Relaxed structures: amorphous Ti56Zr39B5

A learned potential made each cell by melting and quenching, and DFT then relaxed it at 0 K.

A cell of the glass, with its volume free (B4Ti56Zr39), relaxed in r2SCAN:
99
Lattice="12.3958 0 0 0 12.3958 0 0 0 12.3958" pbc="T T T"
Zr 11.763 3.581 0.097
Zr 8.839 6.375 0.155
Zr 2.305 3.148 0.424
Ti 3.276 5.85 0.448
B 7.213 8.276 0.7
Ti 8.623 10.012 0.722
Ti 9.04 0.74 0.943
Zr 3.224 8.807 0.854
Ti 8.591 3.577 1.023
Zr 11.114 11.187 1.285
Zr 5.484 3.323 1.435
B 1.109 5.042 1.514
Ti 6.244 0.348 1.612
Zr 6.098 6.278 1.777
Zr 0.705 0.973 1.903
Ti 3.779 11.392 2.021
Ti 11.361 8.496 2.073
Zr 10.967 5.528 2.22
Ti 3.608 1.599 2.503
Zr 6.027 9.46 2.488
Ti 10.592 2.38 2.593
Ti 1.187 10.359 2.628
Ti 3.161 4.678 2.929
Zr 1.234 7.056 2.908
Zr 8.632 7.853 2.856
Ti 0.541 3.531 3.203
Ti 3.989 7.359 3.222
Zr 8.354 11.404 3.295
Zr 7.834 1.922 3.466
Zr 7.82 4.822 3.766
B 5.21 5.397 3.926
Zr 11.162 12.348 4.111
Ti 5.278 0.126 4.231
Ti 5.341 3.162 4.397
Ti 11.721 9.637 4.546
Zr 2.346 0.157 4.625
Zr 3.246 9.704 4.63
Ti 11.169 7.054 4.73
Ti 6.266 7.289 4.689
Ti 10.63 4.025 4.893
Zr 2.711 3 5.333
Ti 3.405 5.878 5.387
Ti 0.723 5.151 5.49
Zr 8.84 9.312 5.518
Ti 6.012 9.959 5.57
Ti 12.389 1.896 5.713
Ti 1.308 7.863 5.691
Ti 9.688 1.657 5.836
Zr 7.408 12.384 6.027
Zr 8.784 6.205 6.146
Ti 0.929 11.045 6.352
Ti 7.53 2.89 6.526
Zr 5.891 4.991 6.585
Ti 4.3 8.068 6.843
Ti 4.909 1.722 6.944
Zr 10.39 11.462 7.063
Ti 11.761 8.969 7.157
Zr 3.908 11.233 7.277
Ti 6.958 7.824 7.399
Ti 2.023 1.245 7.466
Ti 11.697 6.197 7.471
Zr 10.074 3.81 7.802
Ti 2.033 6.224 7.873
Ti 0.507 3.626 7.962
Ti 7.7 10.324 8.036
Ti 3.314 3.735 8.181
Ti 2.128 9.08 8.182
Ti 8.669 1.013 8.347
Ti 11.535 1.31 8.537
Zr 9.695 8.031 8.514
Ti 7.927 5.625 9.029
Zr 6.093 0.019 9.192
Ti 6.17 3.19 9.165
Zr 4.98 6.12 9.174
Ti 5.282 9.22 9.249
Zr 1.068 11.62 9.285
Ti 3.831 1.409 9.576
Ti 0.112 7.822 9.789
Ti 11.042 10.323 9.799
B 11.637 3.145 9.981
Ti 1.288 2.057 10.325
Zr 10.783 5.51 10.321
Ti 1.369 4.805 10.368
Zr 9.07 2.912 10.51
Zr 2.797 7.452 10.527
Zr 7.827 8.413 10.59
Zr 3.438 10.637 10.574
Zr 8.614 11.617 10.645
Ti 4.268 3.909 11.021
Zr 11.306 0.676 11.295
Ti 6.817 4.711 11.44
Ti 6.782 1.836 11.624
Ti 5.44 7.557 11.759
Ti 10.595 8.438 11.807
Zr 0.669 9.642 11.999
Zr 6.063 10.607 12.017
Ti 4.313 0.954 12.258
Ti 1.82 12.206 12.284
Ti 0.402 6.61 12.385

A cell of the glass, with its volume free (B6Ti56Zr39), relaxed in r2SCAN:
101
Lattice="12.4264 0 0 0 12.4264 0 0 0 12.4264" pbc="T T T"
Ti 4.19 7.697 0.268
Zr 10.679 3.942 0.47
Ti 9.306 9.416 0.659
Zr 2.783 0.247 0.902
Ti 8.606 6.282 0.857
Zr 7.672 12.214 1.023
Ti 5.483 2.233 1.133
Ti 2.309 4.272 1.068
Ti 6.771 7.945 1.07
Ti 7.746 3.721 1.361
Zr 5.041 10.539 1.438
Zr 5.139 5.226 1.474
Ti 2.264 9.655 1.62
Ti 12.422 5.947 1.829
Ti 12.221 8.881 1.932
Ti 2.49 6.876 2.041
Zr 0.254 12.133 2.364
Zr 9.923 1.571 2.482
B 7.385 1.756 2.603
Zr 0.387 3.01 2.839
Ti 3.189 2.241 2.883
Ti 5.014 7.895 2.917
Ti 10.256 10.861 2.877
Zr 9.861 4.895 3.114
Zr 9.976 7.873 3.086
Ti 5.274 0.486 3.199
Zr 7.694 9.842 3.267
Ti 7.297 6.287 3.414
Ti 2.731 4.88 3.718
Ti 2.845 11.858 3.73
Zr 5.854 3.371 3.799
Ti 7.713 0.256 4.268
Zr 2.499 8.571 4.392
Zr 0.201 6.56 4.551
Ti 0.001 10.319 4.558
Zr 5.205 10.279 4.604
Zr 8.745 2.852 4.915
Ti 0.808 0.933 5.079
Ti 11.513 3.816 5.142
Ti 4.722 6.482 5.119
Zr 10.367 0.142 5.373
Ti 3.811 1.511 5.352
Ti 9.968 9.534 5.482
Zr 7.223 7.985 5.802
Ti 1.697 3.524 5.877
Zr 9.848 6.394 5.867
Ti 7.156 5.043 5.967
Ti 2.351 10.848 6.169
Ti 6.651 1.883 6.425
Zr 4.479 3.826 6.647
Ti 2.385 6.374 6.669
Zr 7.633 11.028 6.797
Ti 4.931 12.044 6.767
Zr 0.125 8.513 6.982
Zr 4.327 8.92 7.181
Ti 0.1 11.604 7.158
Ti 12.362 5.4 7.253
Zr 11.941 2.187 7.515
Zr 2.242 0.995 7.743
Zr 9.495 4.049 7.707
Ti 10.2 10.809 7.941
B 6.61 0.364 8.118
Ti 9.125 1.08 8.077
Zr 4.769 6.157 8.232
Ti 7.64 6.44 8.334
Ti 9.665 8.183 8.268
Ti 6.742 3.976 8.593
Ti 4.881 1.756 8.824
B 7.107 1.829 8.802
Zr 2.155 3.932 8.791
Ti 2.021 10.137 8.821
Ti 7.027 9.056 8.874
Ti 11.046 5.953 9.408
Zr 1.517 7.159 9.383
Zr 4.905 11.159 9.364
Ti 11.686 0.145 9.637
B 4.632 3.991 9.589
B 8.362 2.53 9.715
B 0.699 2.105 9.856
Zr 11.798 9.442 9.919
Ti 10.798 2.782 10.028
Ti 4.616 8.24 10.126
Ti 7.563 0.085 10.168
Ti 9.107 10.288 10.356
Zr 1.955 0.007 10.51
Zr 8.804 4.735 10.763
Ti 8.428 7.779 10.883
Ti 6.355 2.798 10.982
Zr 6.134 5.9 10.99
Ti 3.355 5.524 11.098
Zr 0.579 4.691 11.185
Zr 3.304 2.622 11.328
Ti 3.092 10.049 11.491
Ti 6.62 9.994 11.534
Ti 5.219 0.276 11.726
Ti 8.814 1.961 11.931
Zr 11.011 7.274 12.037
Ti 1.361 7.761 12.131
Zr 0.231 1.775 12.34
Ti 0.383 10.519 12.259
Zr 10.489 12.096 12.291

A cell of the glass, with its volume free (B4Ti56Zr39), relaxed in r2SCAN:
99
Lattice="12.4091 0 0 0 12.4091 0 0 0 12.4091" pbc="T T T"
Ti 8.462 9.528 0.019
Ti 8.158 3.409 0.09
Zr 1.493 6.893 0.116
Zr 2.275 3.515 0.299
Zr 8.446 0.225 0.358
Zr 10.893 2.204 0.457
Ti 11.907 4.822 0.627
Zr 3.729 9.088 0.652
Zr 3.434 12.4 0.746
Zr 4.214 5.901 1.01
Ti 6.125 10.869 0.999
Zr 5.426 2.519 1.072
Ti 6.395 7.945 1.262
Ti 10.97 9.835 1.426
Ti 9.309 5.398 1.671
Ti 0.817 11.432 1.85
Ti 6.797 5.011 1.998
Ti 0.716 1.811 2.239
Ti 8.87 8.063 2.528
Zr 1.318 8.522 2.511
Ti 8.549 10.787 2.552
Zr 8.186 2.344 2.687
Zr 1.623 4.876 2.884
Ti 3.091 1.949 2.961
Zr 11.371 6.702 2.985
Zr 10.704 0.304 3.075
Ti 3.525 10.578 3.075
Zr 5.466 0.343 3.232
Zr 11.127 3.629 3.191
Ti 3.854 7.421 3.416
Zr 4.557 4.333 3.695
Zr 6.152 9.606 3.685
Ti 6.634 7.05 4.086
Zr 11.653 9.968 4.07
Ti 1.734 12.309 4.35
Ti 7.753 0.117 4.618
Zr 8.756 5.194 4.594
Ti 8.79 9.306 4.957
Zr 1.129 2.698 5.08
Ti 6.728 2.64 5.158
Zr 1.334 6.774 5.171
Ti 9.571 2.244 5.284
Ti 2.086 9.556 5.299
Ti 11.483 4.634 5.738
Zr 4.572 10.876 5.835
Zr 4 1.652 5.853
Ti 9.77 11.694 5.866
Ti 11.988 0.443 5.965
Ti 5.882 5.291 6.045
Zr 10.88 7.442 5.979
Ti 4.47 7.799 6.009
B 6.423 8.997 5.97
B 6.092 0.429 6.137
Zr 3.063 4.654 6.481
Zr 12.189 10.112 6.917
Ti 7.381 10.864 6.884
Zr 7.72 7.249 6.992
Ti 8.001 3.957 7.138
Ti 2.025 11.948 7.295
Ti 7.958 1.15 7.366
Ti 9.578 9.319 7.802
Zr 10.88 2.423 7.93
Zr 1.778 2.248 7.983
Ti 0.431 4.759 8.014
Ti 10.097 5.305 7.986
Ti 3.021 9.483 7.966
Zr 5.294 3.213 8.152
Zr 1.067 7.408 8.177
Ti 5.801 9.167 8.288
Ti 10.358 11.884 8.431
Zr 5.141 12.28 8.406
Zr 4.694 6.488 8.477
B 9.034 3.452 9.029
Ti 0.619 9.96 9.446
Ti 0.208 0.24 9.496
Ti 7.493 5.392 9.461
Ti 10.57 7.357 9.492
Ti 7.955 8.297 9.946
Zr 7.848 11.377 9.894
Zr 7.303 2.263 10.035
Zr 2.662 4.918 9.958
Ti 2.805 11.356 10.182
Ti 10.022 1.445 10.408
Zr 3.505 1.814 10.409
Ti 0.198 3.043 10.4
Ti 2.784 8.39 10.383
Ti 0.048 5.788 10.496
Ti 10.443 9.851 10.466
B 0.146 8.105 10.633
Ti 10.067 4.498 10.734
Ti 5.311 10.083 10.81
Ti 5.563 7.376 11.077
Zr 5.44 4.365 11.168
Ti 5.711 0.372 11.406
Ti 1.13 0.84 11.918
Ti 7.97 6.275 11.991
Ti 0.898 9.89 12.044
Ti 11.228 11.832 12.034
Zr 10.802 7.5 12.342

A cell of the glass, with its volume free (B6Ti56Zr39), relaxed in r2SCAN:
101
Lattice="12.4277 0 0 0 12.4277 0 0 0 12.4277" pbc="T T T"
B 8.213 1.472 0.02
Zr 9.02 9.094 0.109
Zr 10.696 1.087 0.228
Ti 1.168 0.116 0.263
Ti 5.009 11.467 0.742
Zr 11.831 10.461 0.809
Zr 5.818 4.509 0.866
Ti 4.332 8.971 1.081
Zr 3.573 1.488 1.348
Zr 8.642 6.165 1.347
Ti 11.233 7.671 1.362
Ti 6.447 1.621 1.503
Ti 1.66 7.828 1.515
Ti 8.715 3.1 1.663
Zr 11.538 4.814 1.942
Zr 2.834 5.073 1.937
Zr 6.84 9.795 2.22
Zr 8.721 0.007 2.272
Zr 0.831 2.445 2.285
Zr 2.416 10.855 2.346
Zr 5.517 6.935 2.483
Ti 9.934 9.846 2.913
Ti 4.642 2.974 3.332
Zr 12.028 12.053 3.326
Ti 10.439 2.25 3.369
Ti 5.609 0.226 3.515
Ti 6.841 4.601 3.657
Ti 9.387 4.97 3.773
Ti 1.06 6.299 3.844
Ti 3.111 7.899 3.771
Ti 0.332 9.146 3.755
Zr 8.262 7.794 3.975
Ti 10.935 7.36 4.154
Zr 2.733 0.865 4.275
Ti 7.673 1.966 4.279
Zr 4.62 10.235 4.461
Ti 4.247 5.34 4.609
Ti 1.949 3.725 4.702
Ti 11.634 4.675 4.88
Ti 9.812 0.352 5.142
Zr 7.562 10.861 5.107
Ti 12.257 1.769 5.308
Zr 5.776 7.585 5.605
Zr 1.827 10.876 5.581
Zr 10.623 9.849 5.732
Ti 5.661 3.139 5.846
B 12.049 11.942 5.937
Ti 9.637 3.1 5.976
Ti 7.783 5.441 6.042
Zr 4.921 0.424 6.407
Ti 0.299 7.752 6.355
Ti 2.428 5.877 6.543
Ti 3.299 8.466 6.48
Ti 10.243 6.464 6.744
Ti 8.199 8.509 6.894
Ti 7.805 0.807 6.988
Ti 3.071 3.284 7.128
Ti 0.36 4.116 7.078
Zr 1.108 1.013 7.442
B 11.354 2.335 7.543
Ti 5.205 5.192 7.482
Ti 5.789 10.02 7.558
Ti 10.778 0.045 7.739
Ti 0.154 10.368 7.77
B 9.696 1.986 7.911
Ti 8.592 10.865 7.986
Zr 7.455 3.266 8.175
Zr 3.33 11.435 8.427
Ti 10.48 8.554 8.536
Ti 4.942 2.396 8.718
Zr 7.896 6.456 8.737
Zr 10.179 4.245 8.773
Ti 5.134 7.637 8.82
Zr 2.206 8.616 8.829
Ti 12.379 6.467 9.061
Ti 6.069 12.22 9.213
Zr 2.776 5.429 9.309
Ti 2.434 1.779 9.743
Ti 0.51 3.856 9.653
Ti 11.631 1.633 9.833
Ti 7.433 9.256 9.821
Zr 8.771 1.081 9.97
Ti 1.016 11.797 10.013
Ti 5.809 5.03 10.147
Zr 10.584 11.013 10.392
B 1.591 7.322 10.558
Ti 4.895 9.95 10.601
Ti 12.196 8.571 10.83
Zr 10.077 6.624 11.045
Ti 3.754 0.087 11.173
Ti 6.168 1.838 11.237
Zr 8.206 3.873 11.372
Zr 3.635 3.617 11.633
Ti 10.998 3.832 11.6
Zr 3.75 6.855 11.692
Zr 2.207 9.736 11.728
Zr 6.623 7.299 11.828
Zr 7.602 11.646 11.777
Ti 0.943 2.625 11.913
Zr 0.786 5.757 12.053
B 6.39 9.673 12.26

A cell of the glass, with its volume free (B4Ti56Zr39), relaxed in r2SCAN:
99
Lattice="12.3978 0 0 0 12.3978 0 0 0 12.3978" pbc="T T T"
Zr 2.769 2.768 0.013
Ti 1.322 9.842 0.242
Ti 10.963 5.288 0.272
Ti 7.995 2.16 0.785
Ti 8.701 6.728 0.853
Zr 3.261 12.198 1.03
Zr 10.541 11.223 1.226
B 9.096 4.248 1.269
Ti 5.94 12.165 1.541
Zr 5.768 7.766 1.622
Zr 5.273 2.762 1.705
Zr 0.802 7.265 1.791
Zr 0.619 0.99 1.902
Zr 6.793 5.144 1.932
Ti 3.425 9.227 1.879
Ti 0.65 4.247 2.029
Zr 3.432 5.565 1.957
Ti 10.436 8.438 1.998
Ti 7.882 10.04 1.964
Ti 10.564 2.634 2.086
Ti 8.495 0.195 2.769
Zr 0.518 10.386 3.014
Zr 10.333 5.433 3.221
Zr 3.174 2.44 3.435
Ti 5.511 10.04 3.459
Zr 7.982 2.989 3.563
Zr 8.118 7.656 3.658
B 0.435 5.865 3.756
Ti 11.177 0.359 3.866
Ti 3.111 11.314 3.929
Ti 10.056 10.415 4.046
Ti 4.742 7.296 4.211
Zr 5.738 0.518 4.325
Ti 5.224 4.578 4.256
Ti 11.573 7.974 4.357
Zr 2.087 8.343 4.481
Ti 0.678 3.442 4.679
Ti 2.511 5.446 4.722
Ti 1.345 0.845 4.838
Zr 10.316 2.954 5.186
Ti 7.706 10.019 5.164
Zr 8.611 0.263 5.635
Zr 7.798 5.283 5.651
Ti 4.405 9.629 5.936
Ti 1.056 10.835 5.856
Zr 12.023 5.861 6.038
Ti 3.136 3.063 6.162
Zr 6.321 2.888 6.347
Ti 6.42 7.828 6.314
Ti 11.416 0.511 6.539
Zr 4.001 0.275 6.632
Zr 9.445 7.543 6.553
Ti 4.52 5.504 6.754
Ti 10.237 10.325 6.899
Ti 0.049 8.566 6.976
Ti 6.425 11.153 7.12
Ti 2.712 7.616 7.243
Ti 11.968 3.319 7.485
Ti 1.904 5 7.567
Zr 1.469 1.165 7.725
Ti 9.082 2.129 7.682
Ti 2.896 10.422 8.031
Ti 9.558 4.889 8.07
Ti 6.495 1.115 8.458
Zr 6.641 6.203 8.565
Zr 4.342 3.237 8.823
Zr 7.798 9.107 8.817
Zr 0.262 10.795 8.825
Zr 4.711 8.542 8.975
Ti 10.703 8.626 8.994
Zr 8.908 11.834 8.972
Ti 7.192 3.648 9.098
Zr 12.164 6.035 9.226
Ti 11.371 1.217 9.303
Ti 3.36 6.017 9.644
Zr 1.478 3.212 9.806
Ti 1.628 8.236 9.802
Ti 5.854 11.128 9.81
Zr 3.492 0.437 9.87
Ti 10.595 3.764 10.251
Ti 8.631 1.857 10.403
Zr 9.313 6.746 10.399
Ti 10.832 10.823 10.867
Ti 3.27 10.266 11.014
Zr 6.449 7.296 11.204
Zr 5.792 1.776 11.264
Zr 0.923 0.126 11.383
Ti 8.059 4.519 11.588
Zr 4.964 4.783 11.671
Zr 11.652 8.075 11.745
B 5.11 11.883 11.746
Ti 1.363 5.511 11.823
Ti 8.682 9.282 11.798
Ti 10.471 1.047 11.999
Ti 3.261 7.66 12.03
Ti 7.767 11.905 11.988
Ti 12.362 2.952 12.213
Ti 5.735 9.871 12.321
B 9.842 3.265 12.37

A cell of the glass, with its volume free (B6Ti56Zr39), relaxed in r2SCAN:
101
Lattice="12.4273 0 0 0 12.4273 0 0 0 12.4273" pbc="T T T"
Ti 4.272 6.847 0.019
Ti 8.03 7.826 0.035
Ti 7.108 3.051 0.057
Ti 3.498 9.6 0.14
Zr 1.057 7.823 0.525
Ti 7.335 0.514 0.613
Ti 9.717 1.87 0.584
Ti 9.074 4.797 0.606
Zr 6.269 10.296 0.558
Ti 9.7 11.48 0.768
Ti 4.473 2.74 0.877
Zr 2.287 0.405 0.994
Zr 2.265 4.761 1.168
Ti 0.303 10.679 1.231
Ti 11.789 5.342 1.388
Ti 0.129 2.253 1.486
B 11.539 0.194 1.71
Ti 10.777 8.021 1.749
Ti 5.978 5.122 1.754
B 10.593 3.428 1.986
Ti 5.14 0.205 2.095
Ti 5.973 7.873 2.053
Ti 8.404 9.462 2.396
Ti 8.178 3.054 2.529
Ti 8.441 6.738 2.474
Ti 3.264 7.66 2.517
Zr 3.155 10.532 2.865
Ti 8.01 0.03 3.056
Ti 2.6 2.613 3.247
Ti 10.429 1.489 3.366
Ti 1.054 6.14 3.386
Ti 0.689 0.362 3.501
Zr 10.818 10.978 3.502
Ti 3.841 5.188 3.624
Zr 0.536 8.917 3.552
Ti 5.953 10.294 3.558
Zr 5.668 2.756 3.729
Zr 10.147 5.002 3.881
Zr 0.049 3.439 3.957
Ti 10.088 7.977 4.522
Zr 3.966 0.476 4.628
Zr 7.035 5.305 4.634
Ti 5.049 7.499 4.747
B 9.208 0.188 4.916
Ti 7.419 8.371 5.002
B 3.736 3.114 5.321
Ti 8.889 10.437 5.296
Zr 8.645 2.553 5.508
Zr 2.272 7.736 5.585
Ti 4.156 10.011 5.677
Zr 1.604 11.363 5.729
Zr 6.752 12.3 5.729
Ti 1.924 4.496 5.786
Zr 11.245 0.483 6.099
Ti 1.749 1.815 6.101
Zr 12.07 6.393 6.174
Ti 4.619 5.201 6.354
Zr 11.754 9.641 6.394
Ti 11.258 3.572 6.511
Ti 5.613 2.35 6.622
Ti 9.332 5.722 6.63
Ti 6.855 6.891 7.243
Zr 3.924 12.305 7.473
Zr 9.391 8.577 7.554
Zr 6.602 9.714 7.592
Ti 4.168 8.165 7.721
B 9.344 3.744 7.784
Ti 6.942 4.389 7.797
Ti 8.765 11.687 7.762
Ti 7.931 1.922 8.126
Zr 3.483 3.373 8.13
Zr 2.102 6.111 8.134
Ti 1.877 9.686 8.051
Ti 0.808 0.13 8.329
Ti 0.865 3.377 8.558
Zr 10.814 1.916 8.847
Ti 11.123 5.069 8.815
Ti 6.362 12.148 9.018
Zr 11.07 10.921 9.135
Zr 12.074 7.889 9.154
Ti 4.981 6.09 9.288
Zr 8.462 7.025 9.762
Ti 4.155 10.379 9.757
Zr 2.865 0.918 9.93
Zr 5.78 2.549 9.885
B 0.552 1.764 10.052
Zr 8.713 3.939 10.158
Ti 2.983 8.038 10.253
Zr 8.156 10.17 10.451
Zr 8.644 0.682 10.61
Ti 5.897 8.386 10.575
Zr 1.215 5.613 10.763
Zr 1.4 10.624 10.851
Ti 3.939 4.415 11.085
Zr 11.544 3.527 11.419
Ti 6.596 5.498 11.482
Zr 11.917 0.313 11.578
Ti 1.89 2.731 11.628
Ti 10.689 6.509 11.636
Zr 10.876 9.285 11.647
Zr 4.851 0.074 11.705
